Relaxed surfaces of VO2 (P-1)

Miller indices refer to the conventional cell with roughly a = 7.6 Å, b = 3.7 Å, c = 6.3 Å, alpha = 106.6°, beta = 126.6°, gamma = 76.0°. A slab's termination, or an adsorbate's site, needn't be the most stable one. Unless it was free, the lattice is the bulk crystal's, which may come from another functional.

A (100) slab with H2O added as an adsorbate (2 H, 33 O and 16 V atoms, net moment 16 μB), relaxed in r2SCAN+U with the first 14 atoms held:
51
Lattice="1.8899 6.0788 0 -7.3952 0 0 0 0 25.1632" pbc="T T F"
O -5.524 1.741 6.04
O -1.827 1.741 6.038
O -3.649 4.153 6.09
O 0.049 4.154 6.088
O -5.494 5.668 6.38
O -1.796 5.668 6.382
V -5.53 0.129 6.526
V -1.832 0.129 6.525
V -5.504 3.739 6.585
V -1.806 3.738 6.584
O -5.504 3.513 8.23
O -1.8 3.51 8.23
O -5.525 0.263 8.35
O -1.827 0.264 8.349
V -5.535 0.038 10.02
V -1.825 0.034 10.017
O -3.625 4.091 10.098
O 0.067 4.094 10.102
V -5.354 3.709 10.17
V -1.659 3.694 10.164
O -5.488 5.73 10.412
O -5.514 1.891 10.536
O -1.806 1.885 10.535
O -1.788 5.736 10.451
O -5.505 3.768 12.13
O -1.81 3.757 12.123
O -3.651 5.987 12.227
O 0.076 5.988 12.233
O -3.686 1.547 12.547
V -5.664 1.948 12.475
V -1.958 1.947 12.482
O 0.006 1.56 12.57
V -1.786 5.611 12.628
V -5.483 5.611 12.711
O -1.779 5.393 14.311
O -5.503 2.096 14.406
O -1.828 2.134 14.429
O -5.485 5.422 14.358
V -5.517 1.874 16.046
V -1.812 1.91 16.066
V -1.784 5.525 16.121
V -5.474 5.445 16.284
O -3.635 6.041 16.297
O 0.076 6.066 16.315
O -3.671 1.468 16.579
O 0.034 1.583 16.622
O -5.494 3.798 16.571
O -1.784 3.919 16.635
H -0.057 0.666 18.296
O -5.505 5.778 18.433
H 1.02 5.496 18.739

A (100) slab with H2O added as an adsorbate (2 H, 33 O and 16 V atoms, net moment 16 μB), relaxed in r2SCAN+U with the first 14 atoms held:
51
Lattice="1.8899 6.0788 0 -7.3952 0 0 0 0 25.1632" pbc="T T F"
O -5.524 1.741 6.04
O -1.827 1.741 6.038
O -3.649 4.153 6.09
O 0.049 4.154 6.088
O -5.494 5.668 6.38
O -1.796 5.668 6.382
V -5.53 0.129 6.526
V -1.832 0.129 6.525
V -5.504 3.739 6.585
V -1.806 3.738 6.584
O -5.504 3.513 8.23
O -1.8 3.51 8.23
O -5.525 0.263 8.35
O -1.827 0.264 8.349
V -5.526 0.046 10.021
V -1.815 0.042 10.019
O -3.629 4.109 10.099
O 0.064 4.113 10.103
V -5.367 3.709 10.167
V -1.671 3.696 10.16
O -5.477 5.743 10.415
O -5.495 1.897 10.533
O -1.786 1.892 10.531
O -1.778 5.749 10.454
O -5.507 3.779 12.134
O -1.812 3.768 12.126
O -3.644 5.992 12.231
O 0.083 5.994 12.232
O -3.666 1.548 12.545
V -5.636 1.967 12.481
V -1.931 1.965 12.487
O 0.028 1.56 12.567
V -1.779 5.621 12.63
V -5.477 5.619 12.713
O -1.763 5.413 14.315
O -5.479 2.127 14.405
O -1.808 2.156 14.424
O -5.477 5.44 14.363
V -5.491 1.907 16.045
V -1.792 1.944 16.064
V -1.767 5.55 16.124
O -1.796 0.012 16.327
V -5.459 5.471 16.288
O -3.617 6.069 16.299
O -3.651 1.505 16.563
O 0.052 1.621 16.602
O -5.469 3.825 16.588
O -1.774 3.941 16.633
H 0.001 0.743 18.246
O -5.452 5.861 18.432
H 1.078 5.606 18.77

A (100) slab with H2O added as an adsorbate (2 H, 33 O and 16 V atoms, net moment 16 μB), relaxed in r2SCAN+U with the first 14 atoms held:
51
Lattice="1.8899 6.0788 0 -7.3952 0 0 0 0 25.1632" pbc="T T F"
O -5.524 1.741 6.04
O -1.827 1.741 6.038
O -3.649 4.153 6.09
O 0.049 4.154 6.088
O -5.494 5.668 6.38
O -1.796 5.668 6.382
V -5.53 0.129 6.526
V -1.832 0.129 6.525
V -5.504 3.739 6.585
V -1.806 3.738 6.584
O -5.504 3.513 8.23
O -1.8 3.51 8.23
O -5.525 0.263 8.35
O -1.827 0.264 8.349
V -5.532 0.045 10.02
V -1.813 0.038 10.018
O -3.627 4.109 10.1
O 0.06 4.108 10.103
V -5.366 3.711 10.164
V -1.672 3.702 10.165
O -5.478 5.734 10.389
O -5.506 1.896 10.528
O -1.785 1.889 10.535
O -1.782 5.754 10.461
O -5.504 3.774 12.135
O -1.813 3.77 12.125
O -3.65 5.991 12.241
O 0.083 5.984 12.236
V -5.64 1.965 12.472
V -1.927 1.959 12.472
O 0.022 1.546 12.573
O -3.662 1.556 12.561
V -1.78 5.623 12.635
V -5.481 5.608 12.764
O -1.762 5.427 14.316
O -5.514 2.142 14.396
O -1.774 2.177 14.431
O -5.492 5.423 14.394
V -5.44 1.913 16.029
V -1.827 1.973 16.06
V -1.763 5.57 16.135
O -5.539 0.03 16.288
O -1.748 0.04 16.315
V -5.444 5.373 16.429
O -3.635 1.5 16.527
O -5.306 3.736 16.64
O -1.839 3.967 16.625
O 0.057 1.928 16.738
H 0.065 1.32 17.547
O -5.408 5.971 18.233
H 1.152 5.802 18.684

A (100) slab (32 O and 16 V atoms, net moment 16 μB), relaxed in r2SCAN+U with the first 14 atoms held:
48
Lattice="1.8899 6.0788 0 -7.3952 0 0 0 0 25.1632" pbc="T T F"
O -5.524 1.741 6.04
O -1.827 1.741 6.038
O -3.649 4.153 6.09
O 0.049 4.154 6.088
O -5.494 5.668 6.38
O -1.796 5.668 6.382
V -5.53 0.129 6.526
V -1.832 0.129 6.525
V -5.504 3.739 6.585
V -1.806 3.738 6.584
O -5.504 3.513 8.23
O -1.8 3.51 8.23
O -5.525 0.263 8.35
O -1.827 0.264 8.349
V -5.519 0.046 10.022
V -1.821 0.047 10.021
O -3.632 4.112 10.099
O 0.066 4.114 10.102
V -5.368 3.697 10.164
V -1.671 3.696 10.162
O -5.476 5.748 10.439
O -1.778 5.749 10.442
O -5.487 1.896 10.536
O -1.79 1.896 10.536
O -5.507 3.775 12.127
O -1.809 3.774 12.127
O -3.629 5.999 12.222
O 0.07 6.001 12.224
V -5.624 1.974 12.502
V -1.928 1.973 12.502
O -3.665 1.556 12.562
O 0.033 1.558 12.565
V -5.475 5.625 12.644
V -1.777 5.623 12.641
O -5.471 5.406 14.314
O -1.773 5.407 14.314
O -5.491 2.158 14.434
O -1.798 2.158 14.434
V -5.489 1.931 16.079
V -1.793 1.93 16.079
V -5.466 5.541 16.14
V -1.769 5.54 16.137
O -5.501 0.001 16.283
O -1.805 0.002 16.282
O -3.649 1.516 16.575
O 0.049 1.515 16.575
O -5.471 3.93 16.626
O -1.772 3.929 16.624

A (100) slab with NH3 added as an adsorbate (3 H, 1 N, 32 O and 16 V atoms, net moment 16 μB), relaxed in r2SCAN+U with the first 14 atoms held:
52
Lattice="1.8899 6.0788 0 -7.3952 0 0 0 0 25.1632" pbc="T T F"
O -5.524 1.741 6.04
O -1.827 1.741 6.038
O -3.649 4.153 6.09
O 0.049 4.154 6.088
O -5.494 5.668 6.38
O -1.796 5.668 6.382
V -5.53 0.129 6.526
V -1.832 0.129 6.525
V -5.504 3.739 6.585
V -1.806 3.738 6.584
O -5.504 3.513 8.23
O -1.8 3.51 8.23
O -5.525 0.263 8.35
O -1.827 0.264 8.349
V 0.056 6.046 10.019
V -3.649 6.066 10.019
V -1.789 3.589 10.13
O -3.681 4.084 10.085
O 0.09 4.115 10.09
V -5.464 3.67 10.184
O -5.512 1.856 10.548
O -1.823 1.908 10.496
O -1.793 5.638 10.474
O -5.494 5.746 10.46
O -5.513 3.763 12.132
O -1.827 0.03 12.223
O -1.806 3.691 12.185
O -3.646 5.962 12.226
V -5.553 1.955 12.496
O -3.727 1.524 12.636
O 0.064 1.547 12.646
V -5.491 5.642 12.638
V -1.787 5.669 12.608
V -1.833 2.015 12.685
O -5.57 5.308 14.296
O -1.715 5.315 14.269
O -5.527 2.146 14.479
O -1.829 2.09 14.539
V -5.537 1.814 16.084
V -5.485 5.432 16.119
V -1.8 5.483 16.066
O -3.648 5.948 16.129
V -1.822 1.788 16.247
O 0.064 5.987 16.27
O -3.731 1.35 16.634
O 0.067 1.349 16.662
O -5.496 3.855 16.711
O -1.797 3.934 16.668
N -1.86 1.992 18.461
H -2.677 2.54 18.699
H -1.021 2.477 18.748
H -1.909 1.089 18.916

A (100) slab with NH3 added as an adsorbate (3 H, 1 N, 32 O and 16 V atoms, net moment 16 μB), relaxed in r2SCAN+U with the first 14 atoms held:
52
Lattice="1.8899 6.0788 0 -7.3952 0 0 0 0 25.1632" pbc="T T F"
O -5.524 1.741 6.04
O -1.827 1.741 6.038
O -3.649 4.153 6.09
O 0.049 4.154 6.088
O -5.494 5.668 6.38
O -1.796 5.668 6.382
V -5.53 0.129 6.526
V -1.832 0.129 6.525
V -5.504 3.739 6.585
V -1.806 3.738 6.584
O -5.504 3.513 8.23
O -1.8 3.51 8.23
O -5.525 0.263 8.35
O -1.827 0.264 8.349
V -5.523 0.031 10.015
V -1.849 0.04 10.018
O -3.627 4.091 10.1
O 0.07 4.089 10.116
V -5.35 3.674 10.161
V -1.656 3.714 10.184
O -5.491 5.722 10.426
O -1.794 5.736 10.409
O -5.509 1.873 10.539
O -1.816 1.893 10.551
O -5.475 3.733 12.123
O -1.822 3.783 12.155
O -3.632 6 12.244
O 0.037 6.003 12.245
V -5.694 1.92 12.506
V -1.975 1.963 12.488
V -5.504 5.561 12.527
O -3.687 1.576 12.58
O 0.008 1.602 12.572
V -1.795 5.64 12.76
O -1.808 2.07 14.425
O -5.469 5.42 14.449
O -1.799 5.476 14.407
O -5.518 2.088 14.451
V -5.518 1.932 16.088
V -1.81 1.882 16.061
V -5.466 5.51 16.091
V -1.786 5.475 16.373
O 0.132 6.02 16.436
O -3.679 6.042 16.453
O -3.658 1.51 16.589
O 0.033 1.526 16.561
O -1.798 3.789 16.575
O -5.473 3.875 16.634
N -1.774 5.631 18.535
H -3.535 0.531 18.76
H -1.023 5.08 18.932
H -2.661 5.311 18.903

A (100) slab with NH3 added as an adsorbate (3 H, 1 N, 32 O and 16 V atoms, net moment 16 μB), relaxed in r2SCAN+U with the first 14 atoms held:
52
Lattice="1.8899 6.0788 0 -7.3952 0 0 0 0 25.1632" pbc="T T F"
O -5.524 1.741 6.04
O -1.827 1.741 6.038
O -3.649 4.153 6.09
O 0.049 4.154 6.088
O -5.494 5.668 6.38
O -1.796 5.668 6.382
V -5.53 0.129 6.526
V -1.832 0.129 6.525
V -5.504 3.739 6.585
V -1.806 3.738 6.584
O -5.504 3.513 8.23
O -1.8 3.51 8.23
O -5.525 0.263 8.35
O -1.827 0.264 8.349
V -5.539 0.036 10.02
V -1.826 0.034 10.017
O -3.627 4.09 10.098
O 0.064 4.094 10.103
V -5.356 3.71 10.172
V -1.662 3.693 10.165
O -5.49 5.73 10.403
O -5.514 1.891 10.533
O -1.804 1.884 10.532
O -1.789 5.736 10.456
O -5.508 3.769 12.134
O -1.815 3.755 12.127
O -3.656 5.984 12.222
O 0.079 5.988 12.235
O -3.685 1.541 12.535
V -5.662 1.946 12.469
V -1.956 1.946 12.48
O 0.008 1.567 12.572
V -1.788 5.61 12.626
V -5.483 5.612 12.717
O -1.786 5.399 14.323
O -5.477 2.059 14.401
O -1.851 2.126 14.43
O -5.483 5.446 14.362
V -5.514 1.867 16.04
V -1.812 1.904 16.065
V -1.78 5.52 16.12
V -5.48 5.453 16.313
O 0.069 6.059 16.336
O -3.621 6.026 16.353
O -3.668 1.467 16.603
O 0.037 1.559 16.563
O -5.483 3.781 16.557
O -1.781 3.913 16.646
N -5.476 5.652 18.477
H 0.055 0.563 18.693
H -4.665 5.19 18.872
H 1.079 5.238 18.864

A (100) slab with NH3 added as an adsorbate (3 H, 1 N, 32 O and 16 V atoms, net moment 16 μB), relaxed in r2SCAN+U with the first 14 atoms held:
52
Lattice="1.8899 6.0788 0 -7.3952 0 0 0 0 25.1632" pbc="T T F"
O -5.524 1.741 6.04
O -1.827 1.741 6.038
O -3.649 4.153 6.09
O 0.049 4.154 6.088
O -5.494 5.668 6.38
O -1.796 5.668 6.382
V -5.53 0.129 6.526
V -1.832 0.129 6.525
V -5.504 3.739 6.585
V -1.806 3.738 6.584
O -5.504 3.513 8.23
O -1.8 3.51 8.23
O -5.525 0.263 8.35
O -1.827 0.264 8.349
V -3.643 6.075 10.008
V 0.068 6.052 10.01
O -3.679 4.093 10.1
O 0.09 4.121 10.086
V -1.786 3.557 10.16
V -5.469 3.664 10.195
O -1.822 1.889 10.498
O -1.79 5.658 10.457
O -5.485 5.752 10.499
O -5.5 1.85 10.564
O -5.527 3.778 12.143
O -1.756 3.754 12.173
O -3.586 5.925 12.312
O 0.017 6.07 12.3
V -5.457 1.987 12.527
V -1.805 5.558 12.514
O 0.08 1.507 12.586
O -3.728 1.612 12.624
V -5.491 5.667 12.665
V -1.802 1.95 12.83
O -5.532 5.38 14.349
O -1.716 5.389 14.37
O -5.583 2.147 14.503
O -1.792 2.077 14.484
V -1.754 5.545 16.037
V -5.532 1.868 16.121
V -5.501 5.5 16.159
O -3.583 5.985 16.237
V -1.825 1.978 16.437
O 0.002 5.985 16.371
O -3.724 1.475 16.617
O 0.066 1.365 16.724
O -5.502 3.904 16.716
O -1.8 3.97 16.672
N -1.884 2.013 18.611
H -2.674 2.58 18.893
H -1.99 1.083 18.995
H -1.029 2.424 18.965

A (100) slab with NH3 added as an adsorbate (3 H, 1 N, 32 O and 16 V atoms, net moment 16 μB), relaxed in r2SCAN+U with the first 14 atoms held:
52
Lattice="1.8899 6.0788 0 -7.3952 0 0 0 0 25.1632" pbc="T T F"
O -5.524 1.741 6.04
O -1.827 1.741 6.038
O -3.649 4.153 6.09
O 0.049 4.154 6.088
O -5.494 5.668 6.38
O -1.796 5.668 6.382
V -5.53 0.129 6.526
V -1.832 0.129 6.525
V -5.504 3.739 6.585
V -1.806 3.738 6.584
O -5.504 3.513 8.23
O -1.8 3.51 8.23
O -5.525 0.263 8.35
O -1.827 0.264 8.349
V -5.511 0.04 10.016
V -1.837 0.046 10.018
O -3.628 4.106 10.1
O 0.067 4.106 10.115
V -5.357 3.68 10.16
V -1.665 3.712 10.177
O -5.479 5.734 10.431
O -1.783 5.743 10.412
O -5.492 1.88 10.541
O -1.8 1.898 10.549
O -5.479 3.745 12.123
O -1.818 3.789 12.155
O -3.623 6 12.247
O 0.046 5.999 12.244
V -5.673 1.939 12.51
V -1.951 1.977 12.493
V -5.492 5.579 12.533
O -3.672 1.563 12.577
O 0.023 1.597 12.58
V -1.786 5.646 12.756
O -5.497 2.112 14.449
O -1.801 2.092 14.423
O -1.787 5.485 14.406
O -5.461 5.438 14.453
V -1.795 1.911 16.062
V -5.503 1.955 16.087
V -5.459 5.528 16.096
V -1.775 5.5 16.365
O 0.143 6.036 16.442
O 0.043 1.553 16.55
O -3.673 6.058 16.456
O -3.648 1.529 16.576
O -1.792 3.81 16.573
O -5.466 3.892 16.643
N -1.757 5.645 18.527
H -3.617 0.551 18.76
H -2.595 5.226 18.91
H -0.941 5.176 18.9

A (100) slab (32 O and 16 V atoms, net moment 16 μB), relaxed in r2SCAN+U with the first 14 atoms held:
48
Lattice="1.8899 6.0788 0 -7.3952 0 0 0 0 25.1632" pbc="T T F"
O -5.524 1.741 6.04
O -1.827 1.741 6.038
O -3.649 4.153 6.09
O 0.049 4.154 6.088
O -5.494 5.668 6.38
O -1.796 5.668 6.382
V -5.53 0.129 6.526
V -1.832 0.129 6.525
V -5.504 3.739 6.585
V -1.806 3.738 6.584
O -5.504 3.513 8.23
O -1.8 3.51 8.23
O -5.525 0.263 8.35
O -1.827 0.264 8.349
V 0.07 6.046 10.008
V -3.644 6.076 10.011
O -3.677 4.091 10.094
O 0.091 4.119 10.081
V -1.784 3.566 10.155
V -5.464 3.664 10.195
O -1.787 5.654 10.45
O -1.819 1.887 10.524
O -5.486 5.75 10.492
O -5.499 1.852 10.559
O -5.523 3.775 12.147
O -1.756 3.761 12.161
O -3.588 5.922 12.282
O 0.021 6.045 12.303
V -5.463 1.981 12.528
V -1.802 5.559 12.521
O 0.086 1.505 12.578
O -3.728 1.6 12.611
V -5.479 5.657 12.674
V -1.805 1.941 12.753
O -1.795 2.06 14.438
O -5.485 5.394 14.356
O -1.779 5.403 14.374
O -5.565 2.114 14.522
V -5.521 1.882 16.146
V -1.754 5.522 16.05
V -5.492 5.501 16.177
V -1.826 1.978 16.271
O -3.575 6.01 16.32
O -0.001 5.958 16.303
O -3.664 1.497 16.602
O -1.797 3.914 16.624
O 0.01 1.393 16.685
O -5.493 3.894 16.681
